Relaxed structures from a DFT study of an O vacancy holding one H in amorphous In-W oxide (In:W = 14:1)

They can include metastable forms and reference structures, such as a clean host or a free molecule. Learned potentials proposed many of the starting structures, and made any amorphous part.

A periodic cell (HIn56O95W4, charge +1), relaxed in HSE06:
156
Lattice="12.7245 0 0 0 12.7245 0 0 0 12.7245" pbc="T T T"
In 11.528 1.774 0.058
O 0.835 2.666 0.133
O 7.857 0.146 0.23
In 1.984 0.818 0.346
O 4.059 3.699 0.331
In 5.66 0.025 0.421
O 11.038 3.746 0.415
In 2.031 6.337 0.486
In 8.931 4.36 0.551
O 6.666 5.169 0.592
O 12.638 5.871 0.726
O 1.199 10.414 0.753
O 3.676 12.369 0.831
W 5.932 6.792 1.087
O 11.383 8.382 1.14
In 12.165 11.708 1.134
O 8.576 2.647 1.742
O 10.97 0.721 1.769
In 0.135 3.973 1.753
O 8.29 10.289 1.787
O 2.118 4.754 1.949
In 10.879 6.502 1.939
O 2.592 2.189 2.146
W 3.712 3.543 2.069
O 7.266 7.442 2.087
In 0.44 9.012 2.059
O 1.17 12.685 2.109
In 8.428 0.591 2.169
O 1.681 7.476 2.216
O 4.64 6.902 2.362
O 6.264 12.372 2.409
O 9.224 5.213 2.513
In 2.963 11.4 2.542
O 5.154 2.603 2.573
In 6.524 10.317 2.92
O 11.825 10.473 2.876
H 6.076 5.341 3.304
O 12.197 5.385 3.328
In 9.752 9.978 3.334
O 4.53 10.066 3.257
O 12.669 2.623 3.444
O 10.012 7.767 3.525
In 8.467 3.368 3.666
O 3.844 4.592 3.666
In 11.159 0.962 3.849
In 1.558 1.262 3.788
In 8.219 6.602 3.797
O 1.831 10.069 3.805
O 9.515 12.273 3.751
In 1.393 6.303 3.887
O 3.432 0.226 4.014
In 5.475 0.963 3.972
O 7.559 1.446 3.97
W 4.925 6.315 4.27
O 3.326 7.196 4.544
O 7.869 10.111 4.473
O 6.217 7.466 4.581
O 10.258 2.724 4.713
O 0.115 0.033 4.768
In 0.086 10.56 4.808
In 12.051 4.08 5.032
O 7.919 4.829 4.958
O 0.218 7.765 5.033
In 3.572 9.482 5.04
O 10.809 9.781 5.287
In 8.074 12.356 5.36
O 1.389 4.851 5.474
In 10.801 7.518 5.516
In 3.444 3.785 5.62
O 6.004 12.284 5.588
O 2.051 2.142 5.664
O 4.862 2.174 5.677
O 5.046 5.308 5.744
O 8.591 7.314 5.842
O 10.998 5.463 6.242
In 3.371 0.65 6.327
In 7.597 9.091 6.329
O 3.329 11.251 6.343
O 10.742 0.295 6.356
O 5.508 9.368 6.479
O 8.076 1.26 6.659
In 9.878 2.18 6.698
In 7.461 5.666 6.767
O 2.742 8.596 6.779
In 0.042 0.583 6.9
O 12.207 2.74 6.927
In 0.928 7.505 6.947
O 0.138 10.888 6.897
In 10.603 11.021 6.939
O 8.491 10.974 6.998
In 6.307 1.968 7.273
In 5.301 11.325 7.329
O 11.415 7.806 7.552
In 1.177 3.844 7.669
O 3.237 4.06 7.67
O 1.852 0.297 7.828
O 6.537 4 7.776
O 5.941 6.697 7.874
O 4.777 0.7 8.029
In 4.484 8.247 8.028
In 2.043 10.594 7.984
O 0.631 5.816 8.193
In 10.91 5.86 8.355
O 8.113 8.628 8.353
O 9.611 2.947 8.527
O 8.719 5.771 8.605
In 4.787 5.018 8.752
O 1.117 8.61 8.813
O 4.019 10.207 8.786
O 10.589 10.604 8.947
O 11.986 0.474 9.118
In 11.844 8.977 9.229
O 6.402 11.016 9.151
In 8.445 10.423 9.265
In 7.964 3.92 9.43
O 3.531 6.752 9.365
O 6.901 1.938 9.486
In 11.378 2.473 9.526
O 0.893 2.746 9.512
In 7.258 7.217 9.556
In 1.273 0.532 9.866
O 11.29 4.497 9.901
In 1.404 6.763 9.919
O 1.499 11.214 9.918
O 5.639 8.573 10.006
In 4.803 1.478 10.054
O 4.274 3.559 10.296
O 6.396 5.383 10.298
O 11.64 7.149 10.384
W 5.125 10.6 10.519
O 8.816 12.019 10.542
O 4.41 12.196 10.551
In 11.036 11.94 10.699
In 8.13 1.252 11.134
O 2.738 1.382 11.136
O 10.345 1.471 11.121
In 2.199 3.392 11.125
O 12.07 9.81 11.118
In 4.166 7.679 11.239
O 8.879 9.183 11.18
O 1.396 5.225 11.334
O 3.741 9.77 11.428
O 8.055 3.438 11.531
In 1.475 9.911 11.493
O 1.942 7.856 11.649
In 11.684 5.349 11.701
In 5.849 3.884 11.814
O 5.819 1.679 11.922
O 6.264 10.879 11.939
O 0.107 0.149 12.02
In 10.616 8.358 11.964
In 8.483 10.835 12.479
O 9.936 6.244 12.634
O 5.982 8.053 12.611
O 4.13 6.28 12.698
O 10.523 11.323 12.659
